Relaxed structures from a DFT study of the I2 stacking fault on (0001) in a random wurtzite Zn0.667Mg0.333O alloy

They can include metastable forms and reference structures, such as a clean host or a free molecule. Learned potentials proposed many of the starting structures, and made any amorphous part.

The alloy (Mg24O72Zn48), relaxed in r2SCAN:
144
Lattice="9.7383 -5.6224 0 0 11.2448 0 0 1.8741 15.5807" pbc="T T T"
Zn 6.494 -1.887 0.305
Zn 9.724 -1.884 0.295
Mg 1.609 0.934 0.307
Mg 4.866 0.936 0.284
Mg 8.134 0.935 0.277
Mg 3.246 3.759 0.297
Zn 6.498 3.759 0.288
Zn 4.89 6.545 0.303
Zn 1.62 6.559 0.295
Zn 8.12 6.566 0.297
Zn 0.012 9.368 0.282
Zn 3.25 9.367 0.287
O 6.488 -1.877 2.286
O 8.119 0.939 2.251
O 1.626 0.95 2.281
O 4.873 0.962 2.263
O 0.007 3.748 2.276
O 3.229 3.748 2.264
O 6.492 3.745 2.267
O 1.64 6.558 2.273
O 4.859 6.561 2.273
O 8.116 6.558 2.27
O 0.002 9.374 2.264
O 3.244 9.379 2.268
Zn 9.727 -3.748 2.906
Zn 4.86 -0.911 2.885
Zn 8.124 -0.936 2.89
Mg 3.25 1.885 2.892
Mg 6.507 1.875 2.875
Mg 1.621 4.693 2.886
Zn 4.862 4.68 2.876
Zn 8.111 4.684 2.883
Zn 0.013 7.491 2.872
Mg 3.248 7.513 2.872
Zn 6.488 7.48 2.888
Zn 1.62 10.317 2.895
O 6.502 1.857 4.843
O 3.257 7.495 4.84
O 9.731 -3.75 4.887
O 4.885 -0.928 4.867
O 8.1 -0.926 4.869
O 3.248 1.864 4.863
O 1.618 4.691 4.859
O 4.867 4.672 4.859
O 8.115 4.673 4.86
O 0.006 7.492 4.852
O 6.485 7.486 4.862
O 1.632 10.314 4.877
Mg 6.492 -1.893 5.459
Zn 9.72 -1.86 5.485
Mg 1.623 0.945 5.474
Mg 4.877 0.947 5.47
Mg 8.128 0.947 5.469
Zn 3.239 3.742 5.487
Zn 6.49 3.725 5.475
Zn 4.866 6.543 5.484
Zn 8.096 6.544 5.483
Zn 1.638 6.576 5.483
Zn 0.009 9.36 5.469
Zn 3.267 9.362 5.476
O 6.498 -1.884 7.433
O 1.632 0.936 7.443
O 4.867 0.94 7.44
O 8.112 0.938 7.44
O 0.002 9.373 7.449
O 0.006 3.746 7.465
O 3.225 3.748 7.465
O 6.478 3.74 7.457
O 1.617 6.571 7.457
O 4.864 6.554 7.46
O 8.115 6.554 7.462
O 3.254 9.375 7.457
Mg 0.007 1.865 8.049
Mg 1.624 10.307 8.049
Zn 4.892 -0.934 8.076
Zn 8.115 -0.935 8.073
Mg 3.252 1.876 8.064
Zn 6.489 1.861 8.086
Zn 9.725 1.882 8.076
Mg 1.615 4.707 8.063
Zn 4.849 4.676 8.08
Zn 8.108 4.671 8.065
Zn 3.241 7.503 8.078
Zn 6.49 7.492 8.089
O 9.736 -3.743 10.03
O 3.246 1.865 10.044
O 1.611 4.683 10.043
O 1.647 10.317 10.028
O 4.859 -0.941 10.062
O 8.108 -0.949 10.058
O 6.485 1.885 10.071
O 9.735 1.875 10.062
O 4.865 4.691 10.071
O 8.12 4.685 10.055
O 3.245 7.491 10.065
O 6.491 7.487 10.072
Mg 8.118 -2.825 10.672
Mg 3.252 0.008 10.691
Zn 6.487 0.005 10.668
Zn 9.725 -0.001 10.685
Zn 1.628 2.804 10.684
Zn 4.846 2.818 10.695
Zn 8.118 2.817 10.687
Zn 3.224 5.609 10.7
Mg 6.5 5.61 10.669
Zn 1.622 8.449 10.669
Mg 4.867 8.431 10.665
Zn 0.021 11.244 10.654
O 8.104 -2.795 12.644
O 6.485 5.631 12.644
O 4.882 8.42 12.643
O 0.007 11.259 12.645
O 3.255 -0.004 12.657
O 6.488 -0.013 12.659
O 9.737 -0.011 12.669
O 1.612 2.818 12.674
O 4.868 2.821 12.689
O 8.121 2.818 12.678
O 3.233 5.639 12.695
O 1.63 8.434 12.658
Mg 6.481 -1.878 13.287
Mg 9.719 -1.881 13.284
Zn 1.638 0.934 13.285
Zn 4.878 0.935 13.289
Zn 8.108 0.929 13.269
Zn 3.235 3.756 13.307
Zn 6.503 3.771 13.3
Mg 1.596 6.571 13.285
Mg 4.873 6.558 13.287
Zn 8.113 6.571 13.262
Zn 0.02 9.391 13.268
Zn 3.264 9.362 13.278
O 6.496 -1.878 15.249
O 0.006 3.741 15.247
O 4.865 6.552 15.247
O 8.124 6.563 15.244
O 0.005 9.371 15.248
O 1.629 0.946 15.26
O 4.875 0.939 15.266
O 8.109 0.938 15.256
O 3.236 3.75 15.299
O 6.499 3.741 15.282
O 1.621 6.555 15.256
O 3.257 9.362 15.262

The alloy (Mg24O72Zn48), relaxed in r2SCAN:
144
Lattice="9.7383 -5.6224 0 0 11.2448 0 1.6231 -0.9371 15.5801" pbc="T T T"
Zn 8.119 -4.678 0.298
Zn 6.493 -1.886 0.305
Zn 9.723 -1.884 0.297
Mg 1.608 0.933 0.306
Mg 4.867 0.935 0.283
Mg 8.135 0.935 0.279
Zn 9.751 3.745 0.282
Mg 3.246 3.758 0.297
Zn 6.498 3.759 0.289
Zn 4.888 6.545 0.303
Zn 1.62 6.559 0.295
Zn 3.25 9.367 0.287
O 3.244 -1.866 2.268
O 6.489 -1.876 2.286
O 9.745 -1.874 2.277
O 1.625 0.95 2.28
O 8.12 0.94 2.252
O 4.873 0.962 2.262
O 3.229 3.748 2.264
O 6.492 3.744 2.268
O 9.741 3.751 2.263
O 1.64 6.559 2.274
O 4.86 6.561 2.273
O 8.115 6.558 2.27
Zn 9.727 -3.748 2.905
Zn 1.62 -0.928 2.896
Zn 4.86 -0.911 2.884
Zn 8.123 -0.935 2.891
Mg 3.25 1.884 2.891
Mg 6.507 1.874 2.876
Zn 9.751 1.87 2.875
Mg 1.621 4.693 2.886
Zn 4.863 4.68 2.876
Zn 8.112 4.683 2.882
Mg 3.248 7.513 2.871
Zn 6.488 7.48 2.889
O 6.503 1.856 4.843
O 3.26 7.496 4.839
O 9.729 -3.747 4.886
O 1.632 -0.929 4.879
O 4.886 -0.926 4.865
O 8.099 -0.923 4.869
O 3.245 1.862 4.862
O 9.745 1.872 4.855
O 1.62 4.691 4.86
O 4.868 4.67 4.859
O 8.117 4.672 4.86
O 6.486 7.488 4.863
Zn 3.268 -1.881 5.472
Mg 6.493 -1.891 5.46
Zn 9.719 -1.857 5.483
Mg 1.619 0.947 5.477
Mg 4.877 0.948 5.468
Mg 8.129 0.949 5.473
Zn 3.24 3.738 5.486
Zn 6.493 3.724 5.475
Zn 9.748 3.74 5.477
Zn 4.868 6.541 5.482
Zn 8.096 6.542 5.482
Zn 1.64 6.577 5.479
O 6.499 -1.878 7.435
O 1.622 0.94 7.447
O 4.862 0.94 7.439
O 8.114 0.941 7.444
O 3.26 -1.868 7.453
O 9.742 -1.867 7.464
O 3.226 3.739 7.464
O 6.484 3.734 7.455
O 9.744 3.755 7.458
O 4.87 6.549 7.459
O 1.627 6.572 7.453
O 8.114 6.551 7.459
Mg 9.733 -3.743 8.048
Zn 6.495 -3.748 8.08
Mg 1.637 -0.935 8.052
Zn 4.891 -0.928 8.076
Zn 8.114 -0.933 8.08
Mg 3.246 1.867 8.071
Zn 6.482 1.854 8.091
Zn 9.737 1.879 8.074
Mg 1.619 4.706 8.055
Zn 4.853 4.667 8.074
Zn 8.104 4.674 8.082
Zn 3.252 7.505 8.069
O 9.732 -3.766 10.028
O 1.619 -0.93 10.031
O 3.232 1.871 10.049
O 1.618 4.683 10.034
O 4.87 -0.937 10.064
O 8.11 -0.928 10.068
O 6.489 1.881 10.075
O 9.74 1.873 10.059
O 4.866 4.675 10.063
O 8.114 4.675 10.07
O 3.264 7.5 10.057
O 6.482 7.491 10.062
Mg 4.877 -2.803 10.678
Zn 8.119 -2.813 10.663
Zn 3.245 -0.004 10.688
Zn 6.481 0.01 10.697
Zn 9.748 0 10.688
Zn 1.598 2.812 10.682
Zn 4.845 2.797 10.703
Mg 8.123 2.8 10.673
Zn 3.236 5.621 10.67
Mg 6.487 5.617 10.662
Mg 9.738 5.613 10.675
Zn 1.636 8.437 10.656
O 9.725 -5.604 12.645
O 4.878 -2.815 12.649
O 8.107 2.821 12.647
O 6.504 5.608 12.641
O 1.627 8.449 12.648
O 8.112 -2.825 12.654
O 3.234 0.007 12.678
O 6.493 0.01 12.692
O 9.744 0.006 12.677
O 1.619 2.8 12.664
O 4.855 2.826 12.697
O 3.251 5.619 12.658
Zn 3.263 -1.879 13.282
Zn 6.5 -1.879 13.285
Zn 9.729 -1.882 13.269
Mg 1.602 0.931 13.285
Zn 4.859 0.943 13.308
Zn 8.127 0.961 13.301
Mg 6.494 3.747 13.288
Mg 3.217 3.758 13.285
Zn 9.735 3.762 13.265
Zn 1.643 6.581 13.268
Zn 4.885 6.553 13.273
Mg 8.101 6.556 13.287
O 1.628 0.931 15.247
O 6.487 3.741 15.248
O 9.747 3.753 15.247
O 1.628 6.56 15.248
O 8.118 6.556 15.248
O 3.253 -1.866 15.258
O 6.498 -1.873 15.262
O 9.732 -1.873 15.256
O 4.859 0.938 15.3
O 8.123 0.929 15.283
O 3.243 3.743 15.256
O 4.88 6.551 15.258

The alloy (Mg24O72Zn48), relaxed in r2SCAN:
144
Lattice="9.7383 -5.6224 0 0 11.2448 0 -1.6231 -0.9371 15.581" pbc="T T T"
Zn 8.12 -4.678 0.296
Zn 3.25 -1.877 0.287
Zn 6.493 -1.886 0.304
Mg 1.609 0.934 0.304
Mg 4.866 0.936 0.285
Mg 8.135 0.934 0.279
Zn -0.014 3.738 0.294
Mg 3.246 3.759 0.3
Zn 6.499 3.759 0.289
Zn 4.89 6.546 0.303
Zn 1.621 6.558 0.296
Zn 0.013 9.367 0.281
O 8.114 -4.688 2.269
O 3.243 -1.866 2.268
O 6.487 -1.877 2.285
O 8.119 0.939 2.252
O 1.625 0.951 2.278
O 4.871 0.963 2.264
O 0.007 3.748 2.275
O 3.228 3.748 2.266
O 6.491 3.744 2.268
O 1.64 6.558 2.274
O 4.858 6.561 2.273
O 0.002 9.374 2.263
Zn 6.487 -3.765 2.888
Zn 1.619 -0.927 2.894
Zn 4.858 -0.911 2.885
Zn 8.123 -0.937 2.887
Zn -0.012 1.874 2.901
Mg 3.249 1.884 2.894
Mg 6.505 1.874 2.876
Mg 1.62 4.693 2.889
Zn 4.862 4.68 2.876
Zn 8.111 4.683 2.883
Zn 0.013 7.492 2.873
Mg 3.247 7.514 2.873
O 6.501 1.855 4.843
O 3.257 7.498 4.841
O 6.482 -3.758 4.863
O 1.63 -0.927 4.877
O 4.881 -0.926 4.867
O 8.097 -0.927 4.866
O -0.014 1.873 4.88
O 3.242 1.862 4.864
O 1.617 4.69 4.863
O 4.866 4.67 4.859
O 8.115 4.671 4.86
O 0.008 7.493 4.853
Zn 8.094 -4.702 5.482
Zn 3.263 -1.88 5.476
Mg 6.488 -1.891 5.457
Mg 1.613 0.948 5.476
Mg 4.874 0.949 5.471
Mg 8.13 0.945 5.464
Zn 3.239 3.739 5.49
Zn 6.49 3.724 5.474
Zn -0.022 3.76 5.482
Zn 4.864 6.541 5.482
Zn 1.639 6.575 5.486
Zn 0.01 9.36 5.474
O 6.49 -1.876 7.432
O 1.613 0.944 7.445
O 4.861 0.942 7.442
O 8.12 0.932 7.435
O 8.106 -4.693 7.46
O 3.246 -1.861 7.458
O -0.002 3.742 7.462
O 3.228 3.741 7.467
O 6.484 3.733 7.455
O 1.626 6.568 7.46
O 4.863 6.55 7.459
O 0.006 9.374 7.455
Zn 6.484 -3.744 8.075
Mg 1.623 -0.921 8.058
Zn 4.883 -0.931 8.076
Zn 8.111 -0.941 8.073
Zn 6.497 1.849 8.079
Mg -0.014 1.869 8.061
Mg 3.237 1.865 8.068
Mg 1.608 4.696 8.053
Zn 4.857 4.671 8.084
Zn 8.109 4.671 8.067
Zn -0.009 7.499 8.074
Zn 3.252 7.513 8.079
O 1.629 -0.941 10.039
O -0.005 1.873 10.043
O 3.25 1.884 10.048
O 1.63 4.682 10.033
O 6.486 -3.758 10.058
O 4.865 -0.923 10.065
O 8.115 -0.939 10.06
O 6.495 1.872 10.061
O 4.867 4.673 10.072
O 8.12 4.688 10.057
O 0.022 7.5 10.059
O 3.237 7.492 10.065
Zn 4.865 -2.802 10.665
Zn 8.106 -2.815 10.684
Zn 0.018 -0.002 10.686
Zn 3.229 0.018 10.693
Zn 6.499 0.001 10.69
Zn 1.614 2.806 10.695
Mg 4.876 2.798 10.681
Zn 8.13 2.804 10.659
Zn 0.009 5.62 10.67
Mg 3.242 5.618 10.67
Mg 6.492 5.61 10.663
Mg 1.633 8.448 10.685
O 3.259 5.609 12.646
O 6.48 5.64 12.639
O 4.866 -2.822 12.657
O 8.116 -2.823 12.668
O -0.007 0.008 12.676
O 3.248 0.012 12.686
O 6.5 0.005 12.68
O 1.614 2.829 12.688
O 4.862 2.82 12.652
O 8.121 2.825 12.652
O 0.01 5.619 12.658
O 1.633 8.432 12.654
Mg 8.096 -4.694 13.28
Zn 3.256 -1.875 13.287
Zn 6.487 -1.883 13.27
Zn 1.615 0.947 13.306
Zn 4.883 0.959 13.303
Zn 8.139 0.956 13.269
Mg 3.25 3.748 13.292
Mg -0.024 3.757 13.285
Zn 6.491 3.763 13.264
Zn 1.641 6.555 13.278
Mg 4.859 6.557 13.286
Zn 0.017 9.367 13.283
O 8.121 -4.693 15.244
O 8.121 0.936 15.249
O 6.501 3.753 15.246
O 4.873 6.556 15.248
O 3.252 -1.871 15.264
O 6.487 -1.873 15.257
O 1.614 0.94 15.298
O 4.877 0.929 15.285
O 0 3.742 15.255
O 3.241 3.741 15.251
O 1.634 6.552 15.261
O 0.007 9.38 15.259

The alloy (Mg24O72Zn48), relaxed in r2SCAN:
144
Lattice="9.7383 -5.6224 0 0 11.2448 0 1.6231 0.9371 15.58" pbc="T T T"
Zn 6.492 -1.887 0.299
Zn 9.729 -1.887 0.292
Mg 1.611 0.935 0.318
Mg 4.865 0.933 0.3
Mg 8.131 0.933 0.295
Zn 9.748 3.745 0.279
Mg 3.253 3.757 0.317
Zn 6.495 3.755 0.284
Zn 4.89 6.547 0.296
Zn 1.619 6.558 0.296
Zn 8.122 6.568 0.29
Zn 3.247 9.367 0.283
O 6.487 -1.879 2.282
O 9.748 -1.875 2.274
O 8.118 0.94 2.263
O 1.626 0.952 2.289
O 4.872 0.962 2.275
O 3.233 3.749 2.278
O 6.491 3.745 2.266
O 9.739 3.753 2.263
O 1.641 6.559 2.275
O 4.86 6.561 2.268
O 8.116 6.559 2.265
O 3.243 9.379 2.266
Zn 9.724 -3.747 2.907
Zn 4.858 -0.916 2.886
Zn 8.124 -0.94 2.887
Mg 3.25 1.885 2.902
Mg 6.506 1.878 2.882
Zn 9.753 1.872 2.873
Mg 1.621 4.695 2.89
Zn 4.867 4.685 2.883
Zn 8.11 4.686 2.881
Mg 3.25 7.514 2.873
Zn 6.488 7.478 2.889
Zn 1.62 10.315 2.897
O 6.503 1.858 4.847
O 3.261 7.499 4.843
O 9.727 -3.748 4.888
O 4.883 -0.93 4.868
O 8.1 -0.928 4.865
O 3.247 1.864 4.869
O 9.746 1.873 4.853
O 1.621 4.693 4.862
O 4.87 4.675 4.866
O 8.113 4.676 4.861
O 6.485 7.485 4.865
O 1.631 10.316 4.881
Mg 6.493 -1.893 5.457
Zn 9.722 -1.857 5.483
Mg 1.619 0.948 5.476
Mg 4.877 0.945 5.468
Mg 8.131 0.945 5.464
Zn 3.242 3.742 5.49
Zn 6.492 3.725 5.482
Zn 9.744 3.74 5.472
Zn 4.866 6.545 5.493
Zn 8.096 6.544 5.492
Zn 1.64 6.579 5.483
Zn 3.264 9.365 5.483
O 6.5 -1.878 7.43
O 1.627 0.945 7.443
O 4.865 0.935 7.435
O 8.12 0.93 7.432
O 9.753 -1.866 7.462
O 3.231 3.743 7.467
O 6.482 3.729 7.465
O 9.734 3.755 7.452
O 1.619 6.575 7.456
O 4.862 6.556 7.473
O 8.118 6.558 7.475
O 3.243 9.386 7.468
Mg 9.747 -3.739 8.047
Zn 4.892 -0.934 8.071
Zn 8.12 -0.941 8.07
Zn 6.494 1.838 8.077
Mg 3.254 1.868 8.065
Zn 9.725 1.883 8.072
Mg 1.626 4.711 8.059
Zn 4.855 4.671 8.082
Zn 8.102 4.672 8.077
Zn 3.237 7.512 8.079
Zn 6.49 7.503 8.085
Mg 1.61 10.322 8.051
O 9.745 -3.743 10.018
O 8.119 -0.947 10.049
O 3.251 1.874 10.037
O 1.636 4.691 10.032
O 1.617 10.309 10.023
O 4.857 -0.944 10.05
O 6.492 1.856 10.051
O 9.729 1.875 10.051
O 4.884 4.684 10.061
O 8.096 4.687 10.058
O 3.242 7.508 10.058
O 6.494 7.487 10.059
Mg 4.856 6.564 10.647
Mg 8.138 6.567 10.644
Zn 6.484 -1.875 10.662
Zn 9.76 -1.874 10.667
Zn 1.621 0.936 10.661
Zn 4.867 0.929 10.678
Zn 8.113 0.923 10.676
Zn 3.258 3.745 10.683
Mg 6.491 3.717 10.659
Zn 9.73 3.761 10.659
Zn 1.617 6.562 10.67
Mg 3.225 9.379 10.655
O 1.623 0.944 12.647
O 6.489 3.758 12.64
O 4.873 6.542 12.632
O 8.107 6.578 12.623
O 3.245 9.368 12.63
O 6.492 -1.88 12.652
O 9.743 -1.885 12.651
O 4.862 0.945 12.664
O 8.108 0.937 12.661
O 3.243 3.764 12.669
O 9.729 3.75 12.651
O 1.624 6.559 12.656
Mg 8.118 -2.803 13.264
Zn 3.237 -0.014 13.274
Zn 6.479 -0.012 13.275
Zn 9.735 -0.009 13.263
Mg 1.629 2.813 13.264
Zn 4.87 2.824 13.3
Zn 8.101 2.817 13.289
Mg 3.247 5.64 13.282
Mg 6.508 5.631 13.271
Zn 9.726 5.635 13.252
Zn 1.62 8.441 13.267
Zn 4.864 8.418 13.262
O 8.12 -2.815 15.235
O 1.635 2.802 15.237
O 6.486 5.614 15.239
O 9.742 5.626 15.244
O 3.249 0.012 15.258
O 6.496 0.004 15.262
O 9.736 0.002 15.258
O 4.863 2.814 15.299
O 8.12 2.796 15.28
O 3.255 5.614 15.258
O 1.622 8.43 15.252
O 4.876 8.426 15.256

The alloy (Mg24O72Zn48), relaxed in r2SCAN:
144
Lattice="9.7383 -5.6224 0 0 11.2448 0 -1.6231 0.9371 15.5792" pbc="T T T"
Zn 8.121 -4.678 0.291
Zn 3.245 -1.874 0.284
Zn 6.492 -1.887 0.301
Mg 1.612 0.935 0.321
Mg 4.868 0.933 0.3
Mg 8.133 0.932 0.297
Zn -0.009 3.736 0.292
Mg 3.254 3.757 0.314
Zn 6.498 3.756 0.283
Zn 4.889 6.544 0.298
Zn 1.62 6.557 0.293
Zn 0.01 9.367 0.277
O 3.242 -1.865 2.267
O 6.487 -1.879 2.284
O 8.119 0.94 2.265
O 1.626 0.951 2.291
O 4.873 0.962 2.275
O 0.009 3.748 2.274
O 3.233 3.749 2.276
O 6.492 3.745 2.265
O 1.641 6.559 2.272
O 4.86 6.561 2.27
O 8.115 6.558 2.265
O 0.001 9.376 2.262
Zn 1.619 -0.93 2.899
Zn 4.858 -0.916 2.887
Zn 8.124 -0.94 2.888
Zn -0.015 1.876 2.907
Mg 3.25 1.885 2.901
Mg 6.506 1.878 2.882
Mg 1.621 4.695 2.888
Zn 4.867 4.684 2.882
Zn 8.11 4.686 2.882
Zn 0.016 7.494 2.873
Mg 3.249 7.514 2.872
Zn 6.488 7.478 2.889
O 6.503 1.858 4.848
O 3.26 7.499 4.843
O 1.63 -0.929 4.882
O 4.882 -0.931 4.869
O 8.101 -0.928 4.866
O -0.012 1.875 4.887
O 3.246 1.864 4.868
O 1.62 4.694 4.86
O 4.869 4.675 4.866
O 8.113 4.676 4.862
O 0.008 7.495 4.853
O 6.485 7.485 4.866
Zn 3.263 -1.879 5.484
Mg 6.493 -1.892 5.458
Mg 1.618 0.949 5.475
Mg 4.877 0.945 5.468
Mg 8.132 0.945 5.465
Zn 3.24 3.742 5.49
Zn 6.492 3.725 5.481
Zn -0.016 3.766 5.484
Zn 4.865 6.545 5.493
Zn 8.096 6.544 5.492
Zn 1.64 6.578 5.483
Zn 0.007 9.361 5.472
O 6.501 -1.877 7.43
O 1.624 0.947 7.442
O 4.864 0.934 7.435
O 8.121 0.93 7.434
O 8.118 -4.687 7.474
O 3.242 -1.857 7.469
O 3.227 3.741 7.467
O 6.48 3.729 7.464
O 0.015 3.756 7.462
O 1.62 6.574 7.456
O 4.862 6.556 7.474
O -0.004 9.376 7.452
Zn 6.49 -3.74 8.082
Mg 1.609 -0.919 8.05
Zn 4.893 -0.936 8.072
Zn 8.122 -0.941 8.074
Zn 6.493 1.837 8.075
Mg 0.007 1.884 8.051
Mg 3.252 1.866 8.064
Mg 1.623 4.711 8.062
Zn 4.851 4.669 8.078
Zn 8.102 4.672 8.072
Zn -0.012 7.505 8.075
Zn 3.236 7.513 8.079
O 1.614 -0.927 10.022
O 0 1.879 10.024
O 3.248 1.867 10.035
O 6.489 1.859 10.049
O 1.633 4.691 10.036
O 4.86 -0.948 10.052
O 8.127 -0.947 10.052
O 4.872 4.678 10.058
O 8.096 4.684 10.054
O -0.004 7.496 10.054
O 3.245 7.511 10.058
O 6.495 7.487 10.056
Mg 8.131 -4.686 10.645
Mg 6.486 3.724 10.649
Mg 4.862 6.556 10.636
Zn 6.494 -1.874 10.666
Zn 1.616 0.945 10.671
Zn 4.866 0.925 10.674
Zn 8.108 0.927 10.672
Zn 0.028 3.74 10.685
Zn 3.245 3.734 10.679
Zn 1.627 6.564 10.679
Zn -0.006 9.385 10.655
Mg 3.219 9.385 10.653
O 8.116 -4.671 12.622
O 6.484 3.75 12.629
O 4.862 6.577 12.619
O 0.001 9.37 12.646
O 3.252 9.366 12.627
O 6.495 -1.885 12.655
O 1.617 0.942 12.658
O 4.861 0.937 12.66
O 8.113 0.937 12.656
O -0.002 3.762 12.669
O 3.243 3.753 12.667
O 1.63 6.549 12.666
Zn 6.488 5.634 13.246
Mg 4.869 -2.805 13.269
Mg 8.119 -2.81 13.269
Zn 3.234 -0.017 13.275
Zn 6.487 -0.01 13.265
Zn 1.619 2.815 13.3
Zn 4.869 2.815 13.292
Zn 8.106 2.82 13.264
Mg -0.004 5.64 13.276
Mg 3.269 5.63 13.268
Zn 1.63 8.434 13.265
Zn -0.017 11.243 13.27
O 8.127 -2.821 15.24
O 8.115 2.808 15.249
O 3.242 5.614 15.238
O 6.498 5.626 15.237
O 4.873 8.43 15.238
O 0.002 0.015 15.255
O 3.25 0.004 15.26
O 6.49 0.002 15.259
O 1.617 2.812 15.3
O 4.877 2.796 15.282
O 0.008 5.614 15.254
O 1.632 8.429 15.259

The alloy (Mg24O72Zn48), relaxed in r2SCAN:
144
Lattice="9.7383 -5.6224 0 0 11.2448 0 0 -1.8741 15.5798" pbc="T T T"
Zn 8.121 -4.679 0.293
Zn 3.246 -1.876 0.284
Zn 6.492 -1.887 0.299
Zn 9.729 -1.886 0.293
Mg 1.609 0.934 0.321
Mg 4.865 0.931 0.3
Mg 8.133 0.93 0.295
Mg 3.254 3.756 0.314
Zn 6.497 3.752 0.283
Zn 4.891 6.543 0.297
Zn 1.622 6.557 0.293
Zn 0.01 9.365 0.277
O 8.115 -4.687 2.266
O 3.243 -1.866 2.267
O 6.487 -1.879 2.282
O 8.119 0.938 2.263
O 1.626 0.951 2.291
O 4.872 0.961 2.275
O 0.009 3.747 2.274
O 3.233 3.749 2.276
O 6.491 3.744 2.266
O 1.642 6.558 2.273
O 4.86 6.56 2.269
O 0.001 9.375 2.262
Zn 6.488 -3.767 2.889
Zn 9.724 -3.747 2.908
Zn 1.619 -0.93 2.897
Zn 4.858 -0.916 2.887
Zn 8.123 -0.941 2.888
Mg 3.25 1.884 2.901
Mg 6.506 1.877 2.881
Mg 1.621 4.694 2.889
Zn 4.868 4.683 2.883
Zn 8.11 4.685 2.883
Zn 0.016 7.494 2.872
Mg 3.25 7.513 2.872
O 6.503 1.858 4.847
O 3.26 7.5 4.842
O 6.485 -3.76 4.865
O 9.727 -3.747 4.888
O 1.631 -0.928 4.88
O 4.882 -0.929 4.868
O 8.1 -0.928 4.866
O 3.247 1.864 4.868
O 1.621 4.694 4.861
O 4.87 4.675 4.867
O 8.114 4.677 4.863
O 0.008 7.496 4.852
Zn 8.096 -4.699 5.492
Zn 3.263 -1.878 5.483
Mg 6.492 -1.892 5.457
Zn 9.722 -1.857 5.483
Mg 1.62 0.948 5.477
Mg 4.877 0.946 5.469
Mg 8.131 0.946 5.463
Zn 3.241 3.742 5.49
Zn 6.493 3.725 5.483
Zn 4.865 6.546 5.492
Zn 1.639 6.579 5.482
Zn 0.008 9.363 5.472
O 6.498 -1.878 7.429
O 1.628 0.947 7.444
O 4.864 0.935 7.436
O 8.119 0.932 7.432
O 8.118 -4.681 7.474
O 3.242 -1.855 7.467
O 3.229 3.742 7.467
O 6.484 3.731 7.467
O 0.013 3.756 7.462
O 1.618 6.575 7.456
O 4.859 6.558 7.472
O -0.001 9.379 7.452
Zn 6.487 -3.74 8.083
Mg 1.612 -0.919 8.057
Zn 4.891 -0.934 8.074
Zn 8.117 -0.94 8.067
Zn 6.493 1.839 8.078
Mg 0.01 1.884 8.051
Mg 3.255 1.868 8.069
Zn 9.724 1.885 8.072
Mg 1.623 4.711 8.057
Zn 4.853 4.672 8.077
Zn 8.107 4.677 8.072
Zn 3.234 7.517 8.077
O 1.622 -0.927 10.028
O 8.114 -0.947 10.046
O 0.009 1.88 10.023
O 3.255 1.874 10.041
O 1.628 4.69 10.03
O 6.483 -3.758 10.059
O 4.858 -0.948 10.053
O 6.489 1.861 10.053
O 9.728 1.875 10.051
O 4.88 4.685 10.057
O 8.108 4.7 10.051
O 3.235 7.516 10.056
Mg 8.13 -4.663 10.644
Mg 6.503 3.732 10.641
Mg 4.843 6.563 10.641
Mg 3.225 -1.861 10.667
Zn 6.487 -1.879 10.667
Zn 1.628 0.945 10.68
Zn 4.869 0.919 10.683
Zn 8.109 0.922 10.671
Zn 0.011 3.748 10.668
Zn 3.25 3.752 10.676
Zn 9.737 3.761 10.658
Zn 1.619 6.56 10.664
O 8.12 -4.701 12.623
O 3.24 -1.869 12.643
O 6.486 3.764 12.621
O 4.877 6.551 12.622
O 0.002 9.379 12.648
O 6.484 -1.879 12.657
O 9.737 -1.879 12.652
O 4.864 0.939 12.67
O 8.106 0.935 12.657
O 1.617 0.95 12.668
O 3.253 3.735 12.664
O 1.625 6.554 12.652
Zn 8.106 2.823 13.25
Zn 4.853 -2.83 13.273
Zn 8.11 -2.833 13.261
Mg -0.001 0.004 13.269
Zn 3.237 -0.002 13.303
Zn 6.484 -0.007 13.292
Zn 9.735 0 13.264
Mg 1.621 2.827 13.277
Mg 4.892 2.817 13.268
Zn 3.259 5.619 13.265
Mg 6.498 5.631 13.269
Zn 1.618 8.427 13.273
O 0.01 -0.009 15.24
O 4.865 2.801 15.239
O 8.12 2.814 15.243
O 6.497 5.619 15.237
O 4.873 -2.808 15.258
O 8.113 -2.811 15.254
O 3.237 -0.001 15.301
O 6.498 -0.019 15.284
O 1.632 2.801 15.255
O 0.001 5.616 15.251
O 3.257 5.616 15.259
O 1.626 8.446 15.258
